Relaxed surfaces of MgV4O8 (Imm2)

Miller indices refer to the conventional cell with roughly a = 6.1 Å, b = 6.2 Å, c = 8.2 Å. A slab's termination, or an adsorbate's site, needn't be the most stable one. Unless it was free, the lattice is the bulk crystal's, which may come from another functional.

A (110) slab (2 Mg, 16 O and 8 V atoms), relaxed in r2SCAN+U:
26
Lattice="5.8354 0 0 0.3586 5.8243 0 0 0 21.2349" pbc="T T F"
O 1.796 0.113 6.034
O 4.328 0.095 6.106
V 3.118 1.59 6.171
O 4.434 3.1 6.182
V 3.339 4.567 6.332
O 1.887 3.148 6.369
Mg 0.15 0.1 7.131
O 3.166 1.799 8.182
O 3.234 4.371 8.173
V 1.831 2.986 8.274
V 4.712 3.081 8.285
O 0.308 1.687 8.398
O 0.42 4.355 8.386
O 1.699 2.993 10.337
O 4.865 3.048 10.347
V 0.395 4.509 10.45
V 0.309 1.554 10.46
O 1.41 0.146 10.552
O 4.674 0.238 10.559
Mg 3.291 3.054 11.604
V 4.471 0.149 12.4
O 0.143 1.507 12.363
V 1.622 0.182 12.561
O 3.396 4.709 12.629
O 0.389 4.79 12.552
O 3.177 1.414 12.704

A (110) slab with H added as an adsorbate (1 H, 2 Mg, 16 O and 8 V atoms, net moment 1 μB), relaxed in r2SCAN+U with the first 7 atoms held:
27
Lattice="5.8354 0 0 0.3586 5.8243 0 0 0 21.2349" pbc="T T F"
O 1.796 0.113 6.034
O 4.328 0.095 6.106
V 3.118 1.59 6.171
O 4.434 3.1 6.182
V 3.339 4.567 6.332
O 1.887 3.148 6.369
Mg 0.15 0.1 7.131
O 3.157 1.803 8.18
O 3.232 4.374 8.171
V 1.819 3.001 8.265
V 4.705 3.077 8.286
O 0.308 1.683 8.384
O 0.418 4.353 8.404
O 1.687 2.971 10.339
O 4.851 3.022 10.321
V 0.355 1.497 10.423
O 4.66 0.219 10.546
V 0.353 4.476 10.497
O 1.395 0.082 10.593
Mg 3.278 2.939 11.519
O 5.897 1.588 12.32
V 4.544 0.278 12.401
V 1.563 0.204 12.68
O 3.398 4.526 12.726
O 6.077 4.776 12.662
O 3.208 1.428 12.814
H 3.677 4.1 13.546

A (110) slab with H added as an adsorbate (1 H, 2 Mg, 16 O and 8 V atoms, net moment 1 μB), relaxed in r2SCAN+U with the first 7 atoms held:
27
Lattice="5.8354 0 0 0.3586 5.8243 0 0 0 21.2349" pbc="T T F"
O 1.796 0.113 6.034
O 4.328 0.095 6.106
V 3.118 1.59 6.171
O 4.434 3.1 6.182
V 3.339 4.567 6.332
O 1.887 3.148 6.369
Mg 0.15 0.1 7.131
O 3.167 1.802 8.181
O 3.231 4.376 8.171
V 1.83 2.995 8.272
V 4.707 3.096 8.29
O 0.301 1.678 8.364
O 0.427 4.363 8.428
O 1.722 2.973 10.316
O 4.837 3.047 10.338
V 0.272 1.518 10.379
V 0.412 4.438 10.512
O 4.624 0.102 10.66
O 1.831 5.8 10.714
Mg 3.267 2.903 11.494
O 0.103 1.512 12.379
V 4.576 0.247 12.466
V 1.578 0.125 12.562
O 3.43 4.482 12.748
O 3.126 1.332 12.802
O 0.361 4.823 12.873
H 3.643 4.095 13.603

A (110) slab with H added as an adsorbate (1 H, 2 Mg, 16 O and 8 V atoms, net moment 1 μB), relaxed in r2SCAN+U with the first 7 atoms held:
27
Lattice="5.8354 0 0 0.3586 5.8243 0 0 0 21.2349" pbc="T T F"
O 1.796 0.113 6.034
O 4.328 0.095 6.106
V 3.118 1.59 6.171
O 4.434 3.1 6.182
V 3.339 4.567 6.332
O 1.887 3.148 6.369
Mg 0.15 0.1 7.131
O 3.17 1.789 8.181
O 3.232 4.365 8.172
V 1.837 2.961 8.274
V 4.713 3.081 8.289
O 0.304 1.686 8.406
O 0.421 4.37 8.385
O 1.702 3.036 10.304
O 4.869 3.059 10.341
V 0.436 4.569 10.392
O 1.498 0.267 10.535
V 0.269 1.567 10.489
O 4.708 0.273 10.588
Mg 3.286 3.181 11.472
O 0.561 4.664 12.407
V 1.625 0.122 12.515
V 4.588 0.082 12.546
O 0.185 1.456 12.46
O 3.433 4.714 12.741
O 3.13 1.609 12.769
H 3.095 2.05 13.625

A (110) slab with H added as an adsorbate (1 H, 2 Mg, 16 O and 8 V atoms, net moment 1 μB), relaxed in r2SCAN+U with the first 7 atoms held:
27
Lattice="5.8354 0 0 0.3586 5.8243 0 0 0 21.2349" pbc="T T F"
O 1.796 0.113 6.034
O 4.328 0.095 6.106
V 3.118 1.59 6.171
O 4.434 3.1 6.182
V 3.339 4.567 6.332
O 1.887 3.148 6.369
Mg 0.15 0.1 7.131
O 3.159 1.803 8.178
O 3.231 4.377 8.176
V 1.83 3.005 8.276
V 4.699 3.082 8.301
O 0.298 1.676 8.398
O 0.41 4.356 8.392
O 1.697 2.987 10.299
V 0.31 1.532 10.381
O 4.868 3.019 10.365
V 0.404 4.518 10.476
O 1.429 0.185 10.577
O 4.711 0.255 10.573
Mg 3.255 2.949 11.588
O 0.189 1.561 12.448
V 4.427 0.088 12.46
O 0.47 4.662 12.513
V 1.679 0.038 12.594
O 3.369 4.566 12.649
O 3.062 1.384 12.749
H 0.239 2.452 12.833

A (110) slab with H added as an adsorbate (1 H, 2 Mg, 16 O and 8 V atoms, net moment 1 μB), relaxed in r2SCAN+U with the first 7 atoms held:
27
Lattice="5.8354 0 0 0.3586 5.8243 0 0 0 21.2349" pbc="T T F"
O 1.796 0.113 6.034
O 4.328 0.095 6.106
V 3.118 1.59 6.171
O 4.434 3.1 6.182
V 3.339 4.567 6.332
O 1.887 3.148 6.369
Mg 0.15 0.1 7.131
O 3.163 1.797 8.181
O 3.225 4.374 8.173
V 1.823 2.986 8.267
V 4.696 3.088 8.3
O 0.298 1.681 8.394
O 0.419 4.353 8.381
O 1.704 2.998 10.334
V 0.263 1.567 10.429
O 4.811 3.087 10.357
V 0.421 4.455 10.443
O 4.568 0.151 10.569
O 1.378 0.018 10.691
Mg 3.258 3.13 11.593
V 4.377 0.194 12.289
O 5.878 1.399 12.535
V 1.606 0.192 12.572
O 3.086 1.469 12.624
O 0.354 4.589 12.595
O 3.411 4.742 12.766
H 6.039 3.71 12.975

A (110) slab with H added as an adsorbate (1 H, 2 Mg, 16 O and 8 V atoms, net moment 1 μB), relaxed in r2SCAN+U with the first 7 atoms held:
27
Lattice="5.8354 0 0 0.3586 5.8243 0 0 0 21.2349" pbc="T T F"
O 1.796 0.113 6.034
O 4.328 0.095 6.106
V 3.118 1.59 6.171
O 4.434 3.1 6.182
V 3.339 4.567 6.332
O 1.887 3.148 6.369
Mg 0.15 0.1 7.131
O 3.171 1.795 8.184
O 3.237 4.367 8.175
V 1.832 2.974 8.274
V 4.713 3.078 8.287
O 0.3 1.681 8.414
O 0.419 4.353 8.359
O 1.703 3.021 10.318
O 4.885 3.076 10.364
V 0.419 4.541 10.4
V 0.283 1.553 10.489
O 1.434 0.17 10.557
O 4.721 0.249 10.617
Mg 3.278 3.131 11.562
O 0.182 1.52 12.431
V 4.455 0.222 12.547
V 1.714 0.263 12.546
O 0.513 4.653 12.537
O 3.101 1.549 12.698
O 3.396 4.733 12.713
H 0.481 3.783 12.962

A (110) slab with H added as an adsorbate (1 H, 2 Mg, 16 O and 8 V atoms, net moment 1 μB), relaxed in r2SCAN+U with the first 7 atoms held:
27
Lattice="5.8354 0 0 0.3586 5.8243 0 0 0 21.2349" pbc="T T F"
O 1.796 0.113 6.034
O 4.328 0.095 6.106
V 3.118 1.59 6.171
O 4.434 3.1 6.182
V 3.339 4.567 6.332
O 1.887 3.148 6.369
Mg 0.15 0.1 7.131
O 3.164 1.802 8.187
O 3.226 4.374 8.17
V 1.82 2.979 8.262
V 4.708 3.093 8.294
O 0.3 1.69 8.353
O 0.422 4.365 8.415
O 1.685 2.965 10.345
V 0.261 1.563 10.418
O 4.83 3.081 10.362
V 0.409 4.497 10.481
O 1.45 0.041 10.684
O 4.664 0.197 10.661
Mg 3.262 2.961 11.55
V 4.424 0.011 12.475
V 1.692 0.109 12.539
O 0.201 1.516 12.573
O 3.413 4.582 12.663
O 0.389 4.748 12.676
O 3.23 1.364 12.784
H 0.191 2.401 12.962

A (110) slab (2 Mg, 16 O and 8 V atoms), relaxed in r2SCAN+U with the first 7 atoms held:
26
Lattice="5.8354 0 0 0.3586 5.8243 0 0 0 21.2349" pbc="T T F"
O 1.796 0.113 6.034
O 4.328 0.095 6.106
V 3.118 1.59 6.171
O 4.434 3.1 6.182
V 3.339 4.567 6.332
O 1.887 3.148 6.369
Mg 0.15 0.1 7.131
O 3.162 1.8 8.186
O 3.228 4.372 8.172
V 1.82 2.983 8.262
V 4.705 3.083 8.3
O 0.302 1.689 8.366
O 0.415 4.36 8.402
O 1.699 2.983 10.338
V 0.292 1.574 10.436
O 4.83 3.082 10.377
V 0.395 4.486 10.466
O 1.474 0.031 10.661
O 4.689 0.208 10.657
Mg 3.259 3.041 11.59
V 1.639 0.143 12.485
V 4.532 0.117 12.483
O 0.272 1.361 12.585
O 0.408 4.715 12.601
O 3.188 1.375 12.687
O 3.326 4.705 12.694
